Relaxed structures: Al0.25Ga0.75Sb/Al0.5625Ga0.4375Sb on AlSb(110)

Each layer is strained to the substrate's lattice, and an alloy is one quasirandom cell.

Bulk Al0.25Ga0.75Sb, strained in its (110) plane (4 Al, 12 Ga and 16 Sb atoms), relaxed in r2SCAN+rVV10:
32
Lattice="8.7186 0 0 0 12.33 0 0 0 8.6301" pbc="T T T"
Sb 2.18 4.635 1.071
Sb 6.539 4.632 1.069
Ga 4.362 6.163 1.071
Ga 8.716 6.164 1.071
Sb 2.189 10.789 1.068
Sb 6.53 10.781 1.075
Ga 4.362 12.321 1.071
Al 8.718 12.321 1.073
Sb 0 1.536 3.245
Sb 4.359 1.528 3.237
Al 2.181 3.077 3.239
Al 6.537 3.076 3.239
Sb 4.368 7.698 3.239
Sb 8.71 7.702 3.237
Al 2.183 9.238 3.237
Ga 6.536 9.238 3.237
Sb 2.182 4.64 5.4
Sb 6.537 4.636 5.402
Ga 4.363 6.165 5.404
Ga 8.715 6.165 5.404
Sb 2.18 10.798 5.403
Sb 6.539 10.789 5.395
Ga 4.361 12.323 5.404
Ga 8.716 12.325 5.405
Sb 8.716 1.559 7.545
Ga 2.182 3.086 7.546
Ga 6.537 3.085 7.547
Sb 4.359 7.715 7.55
Ga 2.183 9.243 7.547
Ga 6.536 9.24 7.547
Sb 4.362 1.551 7.552
Sb 0 7.718 7.552

A superlattice of the two layers (26 Al, 38 Ga and 64 Sb atoms), relaxed in r2SCAN:
128
Lattice="8.7186 0 0 0 12.33 0 0 0 34.5972" pbc="T T T"
Sb 2.181 4.636 1.067
Sb 6.538 4.629 1.063
Ga 4.364 6.162 1.067
Ga 8.714 6.163 1.071
Sb 2.188 10.797 1.073
Sb 6.531 10.783 1.073
Ga 4.364 12.324 1.074
Al 8.716 12.327 1.073
Sb -0.001 1.538 3.245
Sb 4.36 1.533 3.236
Al 2.181 3.078 3.235
Al 6.538 3.077 3.235
Sb 4.367 7.7 3.235
Sb 8.711 7.703 3.235
Al 2.182 9.241 3.238
Ga 6.536 9.239 3.235
Sb 2.182 4.64 5.397
Sb 6.537 4.636 5.399
Ga 4.362 6.166 5.401
Ga 8.716 6.166 5.402
Sb 2.18 10.799 5.403
Sb 6.539 10.791 5.394
Ga 4.361 12.324 5.402
Ga 8.717 12.326 5.405
Sb 8.716 1.559 7.547
Ga 2.181 3.087 7.547
Ga 6.537 3.087 7.547
Sb 4.359 7.716 7.549
Ga 2.182 9.245 7.548
Ga 6.536 9.243 7.547
Sb 4.362 1.552 7.551
Sb 0 7.719 7.551
Sb 2.18 4.636 9.702
Sb 6.539 4.633 9.701
Ga 4.362 6.165 9.701
Ga 8.716 6.165 9.699
Sb 2.188 10.791 9.7
Sb 6.532 10.784 9.706
Ga 4.362 12.323 9.7
Al 8.718 12.324 9.705
Sb 0 1.539 11.876
Sb 4.359 1.531 11.865
Al 2.181 3.078 11.869
Al 6.537 3.078 11.871
Sb 4.368 7.7 11.87
Sb 8.711 7.704 11.863
Al 2.183 9.24 11.868
Ga 6.536 9.239 11.867
Sb 2.181 4.641 14.03
Sb 6.538 4.638 14.037
Ga 4.362 6.166 14.036
Ga 8.716 6.167 14.028
Sb 2.181 10.798 14.034
Sb 6.538 10.791 14.024
Ga 4.361 12.324 14.028
Ga 8.717 12.325 14.035
Sb 4.36 1.554 16.174
Sb 8.718 1.557 16.178
Ga 2.182 3.086 16.176
Ga 6.537 3.084 16.183
Sb 4.36 7.712 16.189
Sb 8.718 7.718 16.177
Ga 2.181 9.243 16.181
Ga 6.537 9.242 16.176
Al 8.716 -0.001 18.341
Sb 2.188 4.623 18.339
Sb 6.531 4.616 18.35
Ga 4.362 6.154 18.343
Al 8.718 6.158 18.341
Sb 2.18 10.788 18.341
Sb 6.539 10.782 18.337
Al 4.363 12.326 18.339
Sb 4.368 1.536 20.519
Sb 8.71 1.552 20.511
Al 2.187 3.08 20.517
Ga 6.531 3.08 20.518
Sb 0.001 7.706 20.514
Sb 4.359 7.686 20.515
Al 2.186 9.24 20.511
Al 6.533 9.237 20.513
Ga 4.364 0.003 22.685
Al 8.715 0.005 22.683
Sb 2.187 4.629 22.689
Sb 6.532 4.619 22.681
Ga 4.364 6.153 22.686
Al 8.715 6.159 22.684
Sb 2.188 10.801 22.676
Sb 6.53 10.79 22.687
Sb 4.359 1.548 24.841
Sb 0 1.563 24.846
Ga 2.187 3.084 24.843
Ga 6.531 3.082 24.843
Sb 4.367 7.698 24.846
Sb 8.709 7.717 24.845
Al 2.184 9.246 24.843
Ga 6.531 9.241 24.843
Al 8.714 0.003 27.008
Sb 2.189 4.625 27.003
Sb 6.53 4.616 27.011
Ga 4.364 6.153 27.007
Al 8.715 6.159 27.009
Sb 2.181 10.793 27.012
Sb 6.538 10.782 27.004
Al 4.364 12.327 27.01
Sb 4.368 1.537 29.188
Sb 8.709 1.553 29.177
Al 2.186 3.08 29.181
Ga 6.53 3.08 29.178
Sb 0 7.705 29.184
Sb 4.359 7.687 29.178
Al 2.186 9.241 29.18
Al 6.532 9.237 29.181
Al 8.714 0.007 31.349
Sb 6.531 4.617 31.34
Ga 4.364 6.152 31.348
Sb 2.187 10.801 31.343
Ga 4.364 0.003 31.357
Sb 2.187 4.627 31.353
Al 8.715 6.157 31.354
Sb 6.531 10.79 31.355
Sb 4.36 1.546 33.516
Sb 8.717 1.564 33.512
Ga 2.186 3.085 33.511
Ga 6.532 3.084 33.504
Sb 4.367 7.7 33.504
Sb 8.71 7.716 33.516
Al 2.185 9.245 33.508
Ga 6.531 9.241 33.512
